Relaxed point defects in Ho2Pt2O7 (Fd-3m)

Each is one defect in a periodic cell, named by the atoms that it adds and removes. Nearby atoms may have rearranged, and its site needn't be the most stable one. Unless it was free, the lattice is the bulk crystal's, which may come from another functional.

O in place of one Pt atom (Ho16O57Pt15, charge -4), loosely relaxed in r2SCAN:
88
Lattice="0 10.1445 0 -10.1445 0 0 0 0 10.1445" pbc="T T T"
Ho -2.55 7.615 0.005
O -1.27 3.804 0.911
O -6.345 8.88 0.911
O -8.886 1.252 1.227
O -6.061 1.266 1.231
O -1.617 1.253 1.248
O -3.828 3.453 1.216
O -8.881 4.075 1.225
O -6.688 6.312 1.212
O -3.817 6.326 1.241
O -8.891 8.529 1.245
O -0.926 6.321 1.27
O -3.819 9.217 1.25
O -6.314 3.827 1.599
O -1.261 8.881 1.59
Ho -10.139 2.547 2.497
Pt -5.06 2.522 2.509
Pt -7.621 5.087 2.501
Pt -0.01 7.594 2.517
Ho -7.605 10.134 2.515
Pt -2.552 10.125 2.512
Ho -2.686 5.062 2.665
Ho -5.088 7.461 2.664
O -3.851 1.198 3.417
O -8.938 6.294 3.42
O -6.437 6.086 3.719
O -1.31 0.908 3.794
O -6.356 1.598 3.784
O -4.043 3.683 3.75
O -8.564 3.796 3.77
O -1.246 3.79 3.782
O -1.239 6.689 3.814
O -9.237 8.85 3.789
O -6.344 8.901 3.797
O -3.463 8.906 3.814
O -8.943 1.204 4.01
O -3.736 6.407 4.059
Pt -7.692 2.483 5.045
Ho -2.604 2.529 4.95
Ho -0.004 5.058 5.045
Ho -7.546 7.501 5.022
Pt -2.529 7.621 5.042
Pt -0.018 10.127 5.045
Ho -5.102 0.004 5.067
O -6.524 3.69 5.976
O -1.269 8.896 6.051
O -6.731 1.237 6.294
O -3.825 1.286 6.301
O -0.933 1.269 6.315
O -8.956 3.427 6.277
O -8.933 6.319 6.307
O -1.564 6.353 6.321
O -3.823 8.55 6.308
O -8.871 9.222 6.317
O -3.528 4.14 6.37
O -6.242 6.556 6.433
O -4.769 4.842 6.629
O -1.213 3.818 6.685
O -6.29 8.977 6.707
Ho -5.123 2.741 7.4
Ho -7.479 5.088 7.446
Pt -7.616 0.013 7.598
Ho -2.569 0.022 7.591
Pt -0.006 2.526 7.591
Ho -10.127 7.621 7.58
Pt -5.095 7.648 7.612
Pt -2.412 5.093 7.652
O -8.898 1.257 8.532
O -3.725 6.412 8.544
O -6.342 0.946 8.842
O -9.222 3.806 8.838
O -1.27 1.598 8.87
O -6.36 3.809 8.891
O -3.407 3.846 8.89
O -1.212 6.103 8.919
O -6.278 6.709 8.929
O -8.539 8.882 8.874
O -4.088 8.915 8.872
O -1.273 8.896 8.861
O -3.819 1.298 9.193
O -8.84 6.324 9.196
Pt -5.079 0.016 10.121
Ho -7.6 2.545 10.116
Pt -2.539 2.538 10.128
Pt -10.129 5.071 10.132
Ho -5.04 5.082 10.077
Pt -7.602 7.604 10.134
Ho -0.006 10.141 10.123

O in place of one Pt atom (Ho16O57Pt15, charge -1, atomic moments summing to 0.9 μB), loosely relaxed in r2SCAN:
88
Lattice="0 10.1445 0 -10.1445 0 0 0 0 10.1445" pbc="T T T"
Ho -7.621 2.552 0.018
Pt -10.142 5.055 0.013
Pt -7.631 7.607 0.003
Ho -2.548 7.599 0.023
O -1.282 3.772 0.904
O -6.351 8.857 0.938
O -8.902 1.252 1.249
O -3.855 3.432 1.151
O -6.704 6.306 1.211
O -6.076 1.253 1.252
O -1.656 1.262 1.26
O -8.87 4.113 1.28
O -3.812 6.326 1.327
O -0.932 6.317 1.276
O -8.896 8.528 1.273
O -3.833 9.2 1.251
O -6.312 3.826 1.649
O -1.272 8.863 1.583
Ho -10.115 2.536 2.533
Pt -5.042 2.502 2.501
Ho -2.578 4.94 2.517
Ho -5.177 7.564 2.53
Pt -0.022 7.596 2.532
Pt -2.56 10.094 2.514
Ho -7.621 0.021 2.551
Pt -7.598 5.106 2.552
O -3.856 1.153 3.427
O -8.931 6.318 3.456
O -3.962 3.663 3.662
O -6.392 6.151 3.734
O -1.282 0.901 3.77
O -6.312 1.647 3.825
O -8.485 3.843 3.842
O -1.2 3.794 3.793
O -1.297 6.67 3.805
O -3.475 8.758 3.771
O -9.236 8.876 3.789
O -6.345 8.924 3.81
O -8.869 1.283 4.11
O -3.661 6.113 4.4
Ho -2.577 2.517 4.937
Ho -7.576 7.543 5.023
Pt -10.142 0.015 5.052
Ho -5.074 0 5.063
Pt -7.598 2.554 5.104
Ho 0 5.072 5.07
Pt -2.51 7.594 5.114
O -4.435 5.416 5.417
O -1.287 8.929 5.979
O -6.391 3.74 6.146
O -3.661 4.395 6.119
O -6.703 1.216 6.305
O -3.811 1.329 6.322
O -0.931 1.278 6.316
O -8.93 3.462 6.317
O -8.892 6.339 6.334
O -8.892 9.227 6.339
O -1.543 6.396 6.394
O -3.814 8.533 6.351
O -6.184 6.481 6.475
O -1.294 3.808 6.672
O -6.32 8.935 6.7
Ho -7.576 5.026 7.54
Pt -7.63 0.007 7.604
Ho -2.548 0.026 7.597
Ho -5.175 2.536 7.558
Pt -0.021 2.535 7.594
Pt -2.509 5.115 7.594
Ho -10.108 7.623 7.619
Pt -5.112 7.626 7.623
O -8.896 1.275 8.523
O -3.816 6.352 8.528
O -3.473 3.774 8.759
O -6.35 0.938 8.853
O -1.272 1.582 8.861
O -9.235 3.793 8.873
O -6.345 3.811 8.922
O -1.286 5.983 8.926
O -6.324 6.698 8.928
O -8.554 8.899 8.896
O -4.147 8.884 8.88
O -1.294 8.865 8.864
O -3.832 1.254 9.195
O -8.894 6.342 9.22
Pt -5.1 0.003 10.143
Pt -2.559 2.516 10.093
Ho -5.074 5.065 10.143
Ho -0.022 10.139 10.136

O in place of one Pt atom (Ho16O57Pt15, charge -3, atomic moments summing to 0.9 μB), loosely relaxed in r2SCAN:
88
Lattice="0 10.1445 0 -10.1445 0 0 0 0 10.1445" pbc="T T T"
Ho -2.56 7.616 0.005
O -1.277 3.802 0.904
O -6.342 8.88 0.913
O -8.884 1.259 1.239
O -6.062 1.268 1.223
O -1.618 1.267 1.239
O -3.827 3.459 1.207
O -8.887 4.097 1.224
O -6.692 6.33 1.225
O -3.812 6.334 1.25
O -0.93 6.33 1.266
O -8.889 8.543 1.252
O -3.824 9.219 1.255
O -6.318 3.831 1.617
O -1.264 8.879 1.58
Pt -5.049 2.521 2.501
Ho -10.131 2.565 2.494
Pt -7.623 5.104 2.509
Pt -0.009 7.605 2.519
Ho -7.594 10.136 2.516
Pt -2.544 10.128 2.5
Ho -2.678 5.071 2.675
Ho -5.083 7.463 2.677
O -3.842 1.195 3.412
O -8.931 6.313 3.433
O -4.043 3.683 3.744
O -6.422 6.061 3.744
O -1.272 0.908 3.768
O -6.332 1.615 3.79
O -8.533 3.813 3.787
O -1.237 3.795 3.784
O -1.238 6.691 3.813
O -9.225 8.87 3.786
O -6.34 8.9 3.802
O -3.452 8.905 3.803
O -8.894 1.254 4.061
O -3.744 6.4 4.082
Ho -2.584 2.495 4.918
Ho -7.535 7.496 5.032
Pt -2.526 7.625 5.034
Pt -7.642 2.51 5.056
Ho -0.006 5.064 5.056
Pt -10.141 10.143 5.052
Ho -5.089 10.138 5.065
O -1.258 8.908 6.031
O -6.519 3.673 6.149
O -6.713 1.218 6.282
O -3.821 1.292 6.312
O -0.926 1.277 6.314
O -8.948 3.435 6.274
O -3.531 4.12 6.273
O -4.805 4.766 6.268
O -8.93 6.328 6.321
O -1.589 6.355 6.329
O -3.826 8.543 6.309
O -8.874 9.227 6.328
O -6.212 6.511 6.432
O -1.23 3.823 6.689
O -6.309 8.955 6.696
Ho -5.106 2.625 7.529
Ho -7.522 5.134 7.534
Pt -7.616 0.012 7.595
Ho -2.553 0.01 7.582
Pt -0.005 2.534 7.59
Pt -2.467 5.091 7.63
Ho -10.139 7.63 7.576
Pt -5.109 7.644 7.612
O -8.889 1.269 8.526
O -3.791 6.363 8.52
O -6.327 0.95 8.826
O -9.226 3.815 8.838
O -1.27 1.603 8.863
O -6.339 3.82 8.905
O -3.448 3.824 8.854
O -1.258 6.062 8.895
O -6.301 6.71 8.93
O -8.54 8.893 8.875
O -4.091 8.907 8.871
O -1.274 8.888 8.865
O -3.821 1.292 9.19
O -8.87 6.345 9.205
Pt -5.079 0.011 10.123
Ho -0.005 0.001 10.126
Pt -2.543 2.541 10.119
Ho -7.606 2.555 10.132
Ho -5.064 5.084 10.135
Pt -0.003 5.071 10.13
Pt -7.61 7.617 10.141

Ho in place of one O atom (Ho17O55Pt16, charge +1), loosely relaxed in r2SCAN:
88
Lattice="0 10.1445 0 -10.1445 0 0 0 0 10.1445" pbc="T T T"
Pt -7.596 7.64 0.019
O -1.255 3.827 0.905
O -6.401 9.036 0.96
O -3.703 9.303 1.107
O -1.521 1.3 1.236
O -3.777 3.55 1.231
O -0.927 6.346 1.231
O -8.797 1.256 1.279
O -8.906 4.16 1.258
O -6.694 6.344 1.279
O -3.807 6.359 1.271
O -8.935 8.498 1.265
O -6.421 3.787 1.495
O -1.239 8.867 1.607
Ho -5.163 0.133 2.402
Pt -5.097 2.665 2.438
Pt -2.433 0.041 2.494
Ho -10.128 2.58 2.501
Pt -7.633 5.045 2.517
Ho -2.523 5.05 2.54
Pt -0.042 7.549 2.538
Ho -5.149 7.311 2.616
Ho -8.059 9.976 2.703
O -3.703 1.428 3.376
O -8.886 6.311 3.468
O -6.4 1.576 3.641
O -3.516 8.958 3.721
O -1.239 0.926 3.813
O -8.529 3.777 3.785
O -1.209 3.792 3.78
O -6.372 5.933 3.843
O -1.298 6.653 3.801
O -6.372 8.905 3.773
O -3.925 3.98 3.943
O -9.336 8.746 3.933
O -8.935 1.271 4.181
O -3.861 6.42 4.185
Pt -7.595 2.517 5.037
Pt -2.552 7.64 5.039
Ho -2.554 2.6 5.061
Pt -5.04 5.083 5.129
Ho 0 5.06 5.068
Ho -7.621 7.544 5.135
Pt -0.041 10.142 5.131
Ho -5.149 10.062 5.367
O -6.3 3.757 5.97
O -1.297 8.878 6.026
O -6.694 1.255 6.334
O -3.808 1.262 6.32
O -0.927 1.304 6.333
O -8.827 3.458 6.328
O -1.636 6.371 6.308
O -3.861 8.494 6.259
O -3.82 4.165 6.414
O -8.907 6.329 6.351
O -6.102 6.309 6.37
O -8.886 9.211 6.368
O -1.236 3.837 6.657
O -6.372 8.837 6.745
Pt -7.634 0.019 7.633
Pt -10.134 2.554 7.584
Ho -5.052 2.567 7.61
Ho -7.603 5.076 7.603
Pt -2.512 5.081 7.599
Pt -5.041 7.55 7.596
Ho 0 7.611 7.62
Ho -2.523 10.14 7.63
O -8.906 1.277 8.52
O -3.819 6.266 8.514
O -3.927 8.738 8.699
O -1.236 6.022 8.842
O -6.421 1.039 8.892
O -1.254 1.63 8.852
O -9.207 3.805 8.874
O -6.328 3.828 8.851
O -3.427 3.814 8.866
O -6.301 6.708 8.922
O -8.529 8.894 8.902
O -1.209 8.899 8.888
O -3.777 1.304 9.129
O -8.827 6.35 9.221
Pt -5.098 0.097 10.016
Ho -10.128 0.033 10.099
Ho -7.643 2.587 10.092
Pt -2.516 2.562 10.117
Pt -10.135 5.095 10.126
Ho -5.052 5.069 10.112
Ho -2.555 7.619 10.079

Ho in place of one O atom (Ho17O55Pt16, charge +5), loosely relaxed in r2SCAN:
88
Lattice="0 10.1445 0 -10.1445 0 0 0 0 10.1445" pbc="T T T"
Pt -2.493 2.534 0.001
Pt -7.61 7.652 0.002
O -1.241 3.827 0.895
O -6.318 8.904 0.895
O -6.013 1.339 1.197
O -8.805 4.131 1.197
O -1.434 1.24 1.295
O -3.765 3.47 1.259
O -0.914 6.284 1.266
O -6.675 6.379 1.259
O -3.794 6.35 1.256
O -8.904 8.711 1.295
O -3.861 9.23 1.266
O -6.297 3.848 1.581
O -1.404 8.741 1.658
Pt -5.056 2.573 2.507
Ho -0.004 2.972 2.54
Pt -7.572 5.089 2.507
Ho -2.611 5.083 2.542
Ho -5.062 7.533 2.542
Ho -7.172 10.14 2.54
Pt -0.02 7.48 2.556
Pt -2.664 10.125 2.556
Ho -0.021 10.123 2.557
O -3.861 1.27 3.45
O -8.875 6.284 3.45
O -6.317 1.64 3.776
O -8.504 3.828 3.776
O -4.147 3.801 3.803
O -1.287 3.854 3.822
O -6.344 5.997 3.803
O -1.278 6.617 3.814
O -6.291 8.858 3.822
O -3.527 8.866 3.814
O -1.404 0.878 3.94
O -9.266 8.741 3.94
O -8.904 1.241 3.971
O -3.804 6.34 4.164
Pt -7.609 2.536 5.027
Ho -2.573 2.585 5.109
Pt -5.081 5.063 5.069
Ho -0.006 5.082 5.147
Ho -7.559 7.571 5.109
Pt -2.534 7.611 5.069
Ho -5.062 10.138 5.147
Pt -0.021 10.124 5.2
O -6.361 3.783 5.967
O -1.278 8.866 6.063
O -6.676 1.277 6.301
O -3.794 1.279 6.33
O -8.868 3.469 6.301
O -1.628 6.341 6.339
O -8.865 6.35 6.33
O -3.804 8.517 6.339
O -0.914 1.269 6.397
O -3.818 4.156 6.352
O -5.989 6.327 6.352
O -8.876 9.23 6.397
O -1.268 3.8 6.683
O -6.344 8.877 6.684
Pt -7.574 0.029 7.591
Pt -10.116 2.572 7.592
Ho -5.038 2.554 7.574
Ho -7.591 5.106 7.574
Pt -2.535 5.064 7.615
Ho -0.006 7.532 7.597
Pt -5.08 7.609 7.615
Ho -2.612 10.138 7.598
O -3.817 6.327 8.524
O -8.805 1.339 8.551
O -6.297 0.954 8.833
O -9.19 3.847 8.833
O -6.303 3.842 8.838
O -1.287 8.858 8.826
O -1.241 1.641 8.854
O -3.43 3.783 8.897
O -1.268 5.996 8.88
O -6.361 6.715 8.897
O -8.504 8.903 8.854
O -4.148 8.877 8.879
O -3.766 1.277 9.21
O -8.868 6.379 9.21
Ho -0.005 10.14 9.708
Ho -7.474 2.671 10.01
Pt -5.056 0.029 10.108
Pt -10.116 5.088 10.108
Ho -5.038 5.106 10.126
Ho -2.573 7.571 10.094

Ho in place of one O atom (Ho17O55Pt16, charge -1), loosely relaxed in r2SCAN:
88
Lattice="0 10.1445 0 -10.1445 0 0 0 0 10.1445" pbc="T T T"
Pt -0.078 5.077 0.002
Ho -2.563 7.582 0.026
Pt -5.066 10.066 0.004
Pt -2.59 2.457 0.079
Ho -5.169 4.975 0.083
Pt -7.691 7.55 0.083
Ho -7.832 2.31 0.228
O -0.081 1.746 0.785
O -8.394 10.1 0.775
O -1.465 3.931 0.948
O -6.221 8.682 0.951
O -5.884 1.354 1.181
O -8.791 4.259 1.18
O -3.83 3.432 1.35
O -6.712 6.312 1.349
O -3.839 6.307 1.284
O -0.928 6.341 1.317
O -3.803 9.214 1.319
O -1.166 8.976 1.367
O -6.332 3.812 1.729
Ho -9.927 0.217 2.319
Pt -2.532 0.14 2.396
Pt -10.001 7.611 2.394
Ho -7.055 0.054 2.479
Ho -10.094 3.092 2.478
O -8.387 1.763 2.55
Pt -5.068 2.53 2.615
Pt -7.614 5.075 2.614
Ho -2.614 5.121 2.629
Ho -5.024 7.533 2.629
O -3.804 1.216 3.469
O -8.927 6.339 3.468
O -1.167 1.169 3.707
O -8.976 8.975 3.707
O -4.185 3.755 3.903
O -1.366 3.887 3.901
O -6.388 5.958 3.902
O -1.355 6.671 3.89
O -6.26 8.78 3.901
O -3.478 8.785 3.894
O -6.226 1.582 3.998
O -8.562 3.919 3.999
O -3.888 6.256 4.23
Pt -10.001 0.142 5.07
Pt -7.697 2.448 5.133
Ho -2.563 2.511 5.1
Ho -0.09 5.12 5.148
Ho -7.632 7.581 5.1
Ho -5.024 10.052 5.147
Pt -5.144 4.999 5.163
Pt -2.615 7.528 5.152
O -1.352 8.793 6.004
O -6.399 3.744 6.094
O -0.929 1.219 6.339
O -8.926 9.214 6.34
O -6.711 1.19 6.371
O -3.839 1.253 6.373
O -8.953 3.433 6.372
O -3.876 4.072 6.414
O -8.89 6.305 6.374
O -6.073 6.267 6.413
O -1.689 6.257 6.424
O -3.886 8.453 6.424
O -1.365 3.758 6.72
O -6.387 8.778 6.723
Pt -0.079 2.534 7.605
Ho -0.09 7.531 7.56
Pt -7.613 10.067 7.605
Ho -2.615 10.053 7.559
Ho -5.17 2.456 7.706
Ho -7.687 4.974 7.706
Pt -2.625 5.002 7.681
Pt -5.14 7.517 7.679
O -8.79 1.356 8.424
O -3.875 6.267 8.611
O -1.467 1.589 8.749
O -8.558 8.679 8.755
O -1.367 8.778 8.791
O -6.332 0.808 8.87
O -3.56 3.746 8.937
O -9.335 3.81 8.871
O -1.365 5.963 8.924
O -6.397 6.586 8.936
O -4.184 8.778 8.924
O -6.477 3.666 9.016
O -3.83 1.189 9.248
O -8.953 6.311 9.247
Ho -10.095 0.054 9.587

Ho in place of one O atom (Ho17O55Pt16, charge +2, atomic moments summing to 1 μB), loosely relaxed in r2SCAN:
88
Lattice="0 10.1445 0 -10.1445 0 0 0 0 10.1445" pbc="T T T"
Pt -7.592 7.644 0.028
O -1.254 3.833 0.894
O -6.357 9.044 0.985
O -3.658 9.351 1.088
O -1.507 1.313 1.222
O -3.773 3.559 1.205
O -8.905 4.156 1.246
O -0.933 6.351 1.234
O -8.797 1.259 1.276
O -6.699 6.327 1.276
O -3.819 6.368 1.273
O -8.917 8.501 1.277
O -6.408 3.778 1.504
O -1.217 8.872 1.605
Pt -5.068 2.634 2.394
Ho -5.099 0.037 2.498
Pt -2.399 0.053 2.482
Ho -10.128 2.58 2.504
Pt -7.644 5.031 2.516
Ho -2.515 5.063 2.522
Pt -0.034 7.551 2.539
Ho -5.183 7.249 2.644
Ho -8.031 9.989 2.69
O -3.657 1.447 3.327
O -8.897 6.293 3.463
O -6.357 1.55 3.635
O -3.498 8.96 3.72
O -1.217 0.93 3.807
O -8.533 3.762 3.78
O -1.241 3.798 3.777
O -1.303 6.663 3.796
O -6.355 8.874 3.805
O -4.048 3.917 3.867
O -6.411 5.911 3.869
O -9.316 8.752 3.927
O -8.917 1.258 4.178
O -3.836 6.371 4.176
Pt -7.591 2.507 5.034
Pt -2.556 7.634 5.045
Ho -2.553 2.582 5.054
Pt -5.059 5.063 5.118
Ho -0.011 5.057 5.067
Ho -7.645 7.538 5.141
Pt -0.033 10.14 5.127
Ho -5.183 10.034 5.43
O -6.317 3.762 5.974
O -1.303 8.884 6.016
O -3.819 1.261 6.311
O -0.933 1.301 6.328
O -8.829 3.45 6.311
O -1.627 6.376 6.304
O -3.836 8.504 6.309
O -6.699 1.259 6.352
O -3.794 4.159 6.367
O -8.915 6.323 6.357
O -6.066 6.305 6.374
O -8.897 9.216 6.386
O -1.243 3.836 6.654
O -6.411 8.81 6.769
Pt -7.644 0.019 7.648
Ho -2.515 0.013 7.616
Pt -10.135 2.556 7.574
Ho -5.051 2.588 7.596
Ho -7.606 5.078 7.601
Pt -2.514 5.093 7.586
Pt -5.059 7.561 7.616
Ho -0.011 7.612 7.622
O -8.905 1.289 8.523
O -3.794 6.312 8.521
O -1.253 1.641 8.845
O -6.329 3.83 8.849
O -1.243 6.026 8.844
O -4.049 8.812 8.763
O -6.408 1.031 8.902
O -9.214 3.822 8.857
O -3.426 3.827 8.852
O -6.317 6.705 8.917
O -8.533 8.9 8.918
O -1.241 8.902 8.881
O -3.773 1.329 9.12
O -8.83 6.368 9.23
Pt -5.067 0.142 10.046
Ho -10.128 0.031 10.098
Ho -7.666 2.603 10.076
Pt -2.509 2.573 10.105
Pt -10.136 5.105 10.123
Ho -5.051 5.083 10.091
Ho -2.554 7.626 10.098

Ho in place of one O atom (Ho17O55Pt16, charge -2, atomic moments summing to 0.9 μB), loosely relaxed in r2SCAN:
88
Lattice="0 10.1445 0 -10.1445 0 0 0 0 10.1445" pbc="T T T"
Pt -0.078 5.082 0.007
Ho -2.56 7.583 0.031
Pt -5.063 10.066 0.007
Pt -2.591 2.452 0.083
Ho -5.173 4.974 0.074
Pt -7.697 7.553 0.089
Ho -7.838 2.304 0.232
O -0.055 1.76 0.773
O -8.382 10.118 0.766
O -1.464 3.931 0.956
O -6.219 8.684 0.96
O -5.88 1.356 1.18
O -8.789 4.262 1.179
O -3.833 3.432 1.349
O -6.712 6.309 1.348
O -3.839 6.306 1.28
O -0.932 6.348 1.324
O -3.797 9.211 1.324
O -1.159 8.986 1.36
O -6.33 3.814 1.735
Ho -9.915 0.228 2.308
Pt -2.52 0.136 2.4
Pt -10.01 7.627 2.403
Ho -7.051 0.057 2.476
O -8.377 1.773 2.545
Ho -10.09 3.096 2.477
Pt -5.066 2.528 2.617
Pt -7.616 5.078 2.618
Ho -2.612 5.122 2.63
Ho -5.024 7.532 2.628
O -3.798 1.212 3.47
O -8.932 6.346 3.469
O -1.16 1.176 3.695
O -8.966 8.985 3.696
O -4.185 3.75 3.908
O -1.367 3.881 3.902
O -6.393 5.958 3.908
O -1.371 6.646 3.908
O -6.263 8.779 3.901
O -3.496 8.774 3.906
O -6.222 1.573 3.996
O -8.571 3.923 3.998
O -3.893 6.252 4.215
Pt -10.006 0.137 5.054
Pt -7.7 2.445 5.127
Ho -2.561 2.506 5.097
Ho -0.091 5.12 5.147
Ho -7.637 7.583 5.097
Ho -5.025 10.053 5.147
Pt -5.142 5.001 5.167
Pt -2.626 7.518 5.163
O -1.368 8.776 6.03
O -6.379 3.764 6.132
O -0.931 1.214 6.332
O -8.931 9.212 6.333
O -6.712 1.189 6.371
O -3.839 1.256 6.374
O -8.954 3.432 6.373
O -3.864 4.076 6.403
O -8.888 6.305 6.374
O -6.067 6.28 6.401
O -1.68 6.252 6.429
O -3.892 8.466 6.428
O -1.37 3.752 6.72
O -6.392 8.773 6.721
Pt -0.08 2.531 7.6
Ho -0.091 7.533 7.559
Pt -7.615 10.064 7.602
Ho -2.612 10.051 7.557
Ho -5.174 2.464 7.704
Ho -7.677 4.971 7.706
Pt -2.628 5.003 7.679
Pt -5.141 7.514 7.679
O -8.789 1.356 8.418
O -3.864 6.278 8.606
O -1.466 1.579 8.749
O -8.569 8.68 8.754
O -1.367 8.778 8.798
O -6.33 0.801 8.867
O -9.342 3.813 8.868
O -3.594 3.763 8.919
O -1.369 5.961 8.929
O -6.378 6.545 8.916
O -4.183 8.774 8.93
O -6.49 3.651 9.029
O -3.833 1.189 9.246
O -8.953 6.308 9.246
Ho -10.09 0.057 9.584

Pt in place of one O atom (Ho16O55Pt17, charge +2), loosely relaxed in r2SCAN:
88
Lattice="0 10.1445 0 -10.1445 0 0 0 0 10.1445" pbc="T T T"
Pt -2.532 2.522 0.011
Ho -5.058 5.065 0.005
O -6.297 8.841 0.827
O -1.263 3.802 0.913
O -3.754 9.179 1.204
Pt -6.132 1.23 1.3
O -8.794 1.263 1.271
O -1.576 1.268 1.266
O -3.754 3.509 1.319
O -8.887 4.174 1.256
O -6.685 6.345 1.265
O -3.799 6.343 1.266
O -0.92 6.338 1.265
O -8.896 8.502 1.273
O -1.262 8.88 1.626
O -6.288 3.859 1.701
Pt -2.533 0.013 2.52
Ho -10.141 2.545 2.537
Pt -7.61 5.083 2.546
Ho -2.5 5.099 2.536
Ho -5.062 7.623 2.521
Pt -0.032 7.574 2.545
Pt -4.987 2.713 2.7
Ho -7.926 9.944 2.736
O -3.755 1.329 3.498
O -8.891 6.323 3.452
O -1.263 0.907 3.798
O -6.298 1.704 3.837
O -8.526 3.801 3.797
O -1.231 3.795 3.794
O -6.336 6 3.807
O -1.275 6.666 3.818
O -6.383 8.884 3.794
O -3.473 8.898 3.779
O -3.956 3.927 3.921
O -9.325 8.759 3.92
O -8.898 1.261 4.176
O -3.838 6.401 4.15
Ho -5.061 0.011 5.055
Ho -2.5 2.543 5.097
Pt -7.612 2.55 5.077
Pt -5.051 5.095 5.089
Ho -0.007 5.073 5.077
Ho -7.577 7.567 5.11
Pt -2.545 7.62 5.057
Pt -0.032 10.133 5.105
O -6.333 3.807 5.993
O -1.275 8.859 6.011
O -6.685 1.267 6.333
O -3.799 1.267 6.334
O -0.92 1.268 6.34
O -8.88 3.463 6.33
O -8.877 6.339 6.339
O -6.014 6.333 6.343
O -1.639 6.341 6.337
O -3.838 8.528 6.275
O -3.835 4.158 6.392
O -8.892 9.226 6.356
O -1.271 3.817 6.67
O -6.336 8.87 6.678
Ho -5.058 2.528 7.613
Pt -0.022 2.545 7.576
Ho -7.58 5.102 7.574
Pt -2.543 5.062 7.615
Pt -5.049 7.586 7.58
Ho -0.007 7.599 7.605
Pt -7.61 10.131 7.595
Ho -2.499 10.141 7.578
O -8.886 1.278 8.505
O -3.835 6.284 8.52
O -6.284 0.83 8.816
O -9.304 3.903 8.775
O -3.954 8.755 8.75
O -1.262 1.621 8.876
O -6.371 3.795 8.882
O -3.468 3.784 8.894
O -1.271 6.008 8.86
O -6.332 6.685 8.87
O -8.526 8.881 8.877
O -1.23 8.884 8.883
O -3.754 1.214 9.167
O -8.88 6.347 9.215
Ho -7.883 2.716 9.965
Pt -4.984 9.977 9.963
Pt -0.023 5.101 10.132
Pt -7.611 7.601 10.126
Ho -2.5 7.58 10.134
Ho -10.139 10.141 10.133

Pt in place of one O atom (Ho16O55Pt17, charge +4, atomic moments summing to 1.9 μB), loosely relaxed in r2SCAN:
88
Lattice="0 10.1445 0 -10.1445 0 0 0 0 10.1445" pbc="T T T"
O -1.252 3.82 0.904
O -6.325 8.892 0.905
O -6.01 1.334 1.203
O -8.81 4.135 1.203
O -1.584 1.218 1.311
O -3.779 3.471 1.261
O -3.797 6.348 1.26
O -0.924 6.315 1.265
O -6.674 6.366 1.261
O -8.926 8.561 1.31
O -3.829 9.221 1.265
O -6.309 3.835 1.597
O -1.326 8.819 1.689
Pt -9.947 0.199 2.327
Ho -7.238 0.018 2.523
Pt -5.054 2.564 2.519
Ho -10.126 2.907 2.523
Pt -7.581 5.09 2.519
Ho -2.596 5.085 2.548
Ho -5.06 7.549 2.548
Pt -0.032 7.518 2.567
Pt -2.626 10.112 2.568
O -3.825 1.273 3.459
O -8.871 6.32 3.459
O -1.315 0.85 3.85
O -6.32 1.633 3.79
O -8.512 3.825 3.79
O -4.147 3.801 3.805
O -1.282 3.834 3.818
O -6.343 5.997 3.805
O -1.285 6.63 3.823
O -9.294 8.831 3.849
O -6.311 8.863 3.818
O -3.515 8.859 3.823
O -8.92 1.225 4.12
O -3.81 6.334 4.158
Pt -7.606 2.539 5.051
Ho -2.564 2.577 5.1
Pt -5.081 5.063 5.072
Ho -0.012 5.086 5.132
Ho -7.567 7.58 5.1
Pt -2.544 7.6 5.081
Ho -5.059 10.133 5.132
Pt -0.03 10.115 5.159
O -6.353 3.791 5.986
O -1.284 8.86 6.049
O -6.673 1.275 6.315
O -3.796 1.276 6.332
O -8.869 3.472 6.316
O -3.81 4.149 6.346
O -8.868 6.348 6.332
O -5.995 6.334 6.346
O -1.622 6.335 6.347
O -3.81 8.523 6.347
O -0.922 1.273 6.36
O -8.872 9.222 6.36
O -1.269 3.802 6.683
O -6.343 8.875 6.682
Pt -7.58 0.017 7.59
Ho -5.048 2.546 7.583
Pt -10.128 2.564 7.59
Ho -7.599 5.097 7.583
Pt -2.536 5.063 7.617
Ho -0.012 7.548 7.595
Pt -5.081 7.609 7.617
Ho -2.596 10.132 7.595
O -8.809 1.336 8.542
O -3.811 6.334 8.531
O -6.31 0.939 8.846
O -9.206 3.834 8.846
O -1.282 8.862 8.847
O -1.254 1.632 8.855
O -6.326 3.819 8.862
O -3.449 3.79 8.89
O -1.269 5.996 8.88
O -6.354 6.695 8.89
O -8.512 8.89 8.855
O -4.148 8.875 8.88
O -3.78 1.274 9.21
O -8.87 6.364 9.209
Ho -10.127 0.017 9.767
Ho -7.508 2.637 10.044
Pt -5.057 0.017 10.118
Pt -2.514 2.538 10.141
Pt -10.127 5.088 10.118
Ho -5.048 5.097 10.135
Pt -7.607 7.63 10.141
Ho -2.565 7.579 10.103
